Relaxed surfaces of TiCu2 (Cmcm)

Miller indices refer to the conventional cell with roughly a = 7.9 Å, b = 4.5 Å, c = 4.4 Å. A slab's termination, or an adsorbate's site, needn't be the most stable one. Unless it was free, the lattice is the bulk crystal's, which may come from another functional.

A (010) slab (16 Cu and 8 Ti atoms, net moment 1.6 μB), relaxed in RPBE:
24
Lattice="4.4741 0 0 0 8.1168 0 0 0 22.1353" pbc="T T F"
Cu 1.119 1.382 7.443
Cu 1.119 6.735 7.443
Ti 1.119 4.058 7.499
Ti 3.356 0 7.774
Cu 3.356 2.679 7.836
Cu 3.356 5.438 7.836
Ti 1.119 0 9.703
Cu 1.119 2.687 9.701
Cu 1.119 5.43 9.701
Ti 3.356 4.058 10.039
Cu 3.356 1.378 10.167
Cu 3.356 6.739 10.167
Cu 1.119 1.378 11.968
Cu 1.119 6.739 11.968
Ti 1.119 4.058 12.097
Ti 3.356 0 12.433
Cu 3.356 2.687 12.434
Cu 3.356 5.43 12.434
Cu 1.119 2.679 14.299
Cu 1.119 5.438 14.299
Ti 1.119 0 14.361
Ti 3.356 4.058 14.636
Cu 3.356 1.382 14.692
Cu 3.356 6.735 14.692

A (010) slab with H added as an adsorbate (32 Cu, 1 H and 16 Ti atoms, net moment 3.1 μB), relaxed in RPBE with the first 24 atoms held:
49
Lattice="-8.9482 0 0 -4.4741 -8.1168 0 0 0 22.1353" pbc="T T F"
Cu -12.304 -6.735 6.193
Cu -7.83 -6.735 6.193
Ti -7.83 -4.058 6.249
Ti -3.356 -4.058 6.249
Cu -7.83 -1.382 6.193
Cu -3.356 -1.382 6.193
Ti -5.593 0 6.524
Ti -1.119 0 6.524
Cu -10.067 -5.438 6.586
Cu -5.593 -5.438 6.586
Cu -10.067 -2.679 6.586
Cu -5.593 -2.679 6.586
Cu -7.83 -5.43 8.451
Cu -3.356 -5.43 8.451
Cu -7.83 -2.687 8.451
Cu -3.356 -2.687 8.451
Ti -7.83 0 8.453
Ti -3.356 0 8.453
Ti -10.067 -4.058 8.789
Ti -5.593 -4.058 8.789
Cu -10.067 -6.739 8.917
Cu -5.593 -6.739 8.917
Cu -5.593 -1.378 8.917
Cu -1.119 -1.378 8.917
Cu -12.301 -6.735 10.726
Cu -7.827 -6.737 10.709
Cu -7.832 -1.379 10.714
Cu -3.355 -1.384 10.716
Ti -7.838 -4.06 10.835
Ti -3.359 -4.058 10.846
Cu -10.075 -5.439 11.2
Cu -5.598 -5.43 11.176
Cu -10.072 -2.68 11.173
Cu -5.597 -2.682 11.173
Ti -5.596 0 11.174
Ti -1.12 -0.003 11.165
Cu -7.893 -5.451 13.047
Cu -7.872 -2.665 13.038
Cu -3.405 -5.42 13.058
Cu -3.397 -2.7 13.069
Ti -7.866 0.001 13.13
Ti -3.409 -0.015 13.085
Cu -5.676 -6.743 13.402
Ti -10.065 -4.018 13.374
Ti -5.683 -4.043 13.365
Cu -5.637 -1.392 13.436
Cu -1.163 -1.375 13.429
Cu -10.089 -6.755 13.486
H -11.685 -6.512 14.208

A (010) slab with H added as an adsorbate (32 Cu, 1 H and 16 Ti atoms, net moment 3.2 μB), relaxed in RPBE with the first 24 atoms held:
49
Lattice="-8.9482 0 0 -4.4741 -8.1168 0 0 0 22.1353" pbc="T T F"
Cu -12.304 -6.735 6.193
Cu -7.83 -6.735 6.193
Ti -7.83 -4.058 6.249
Ti -3.356 -4.058 6.249
Cu -7.83 -1.382 6.193
Cu -3.356 -1.382 6.193
Ti -5.593 0 6.524
Ti -1.119 0 6.524
Cu -10.067 -5.438 6.586
Cu -5.593 -5.438 6.586
Cu -10.067 -2.679 6.586
Cu -5.593 -2.679 6.586
Cu -7.83 -5.43 8.451
Cu -3.356 -5.43 8.451
Cu -7.83 -2.687 8.451
Cu -3.356 -2.687 8.451
Ti -7.83 0 8.453
Ti -3.356 0 8.453
Ti -10.067 -4.058 8.789
Ti -5.593 -4.058 8.789
Cu -10.067 -6.739 8.917
Cu -5.593 -6.739 8.917
Cu -5.593 -1.378 8.917
Cu -1.119 -1.378 8.917
Cu -12.299 -6.739 10.712
Cu -7.835 -6.739 10.712
Cu -7.827 -1.383 10.711
Cu -3.359 -1.383 10.711
Ti -7.835 -4.058 10.832
Ti -3.35 -4.058 10.832
Ti -10.067 -8.112 11.196
Cu -10.067 -5.434 11.211
Cu -5.593 -5.427 11.157
Cu -10.067 -2.684 11.183
Cu -5.593 -2.681 11.174
Ti -1.119 -0.003 11.171
Cu -7.805 -5.44 13.014
Cu -3.38 -5.44 13.014
Cu -7.829 -2.685 13.046
Cu -3.356 -2.685 13.046
Ti -7.846 -0.025 13.09
Ti -3.339 -0.025 13.09
Cu -5.593 -6.738 13.414
Ti -10.067 -4.059 13.43
Ti -5.593 -4.052 13.358
Cu -1.119 -1.391 13.445
Cu -10.067 -6.73 13.492
Cu -5.593 -1.381 13.458
H -10.067 -5.554 14.629
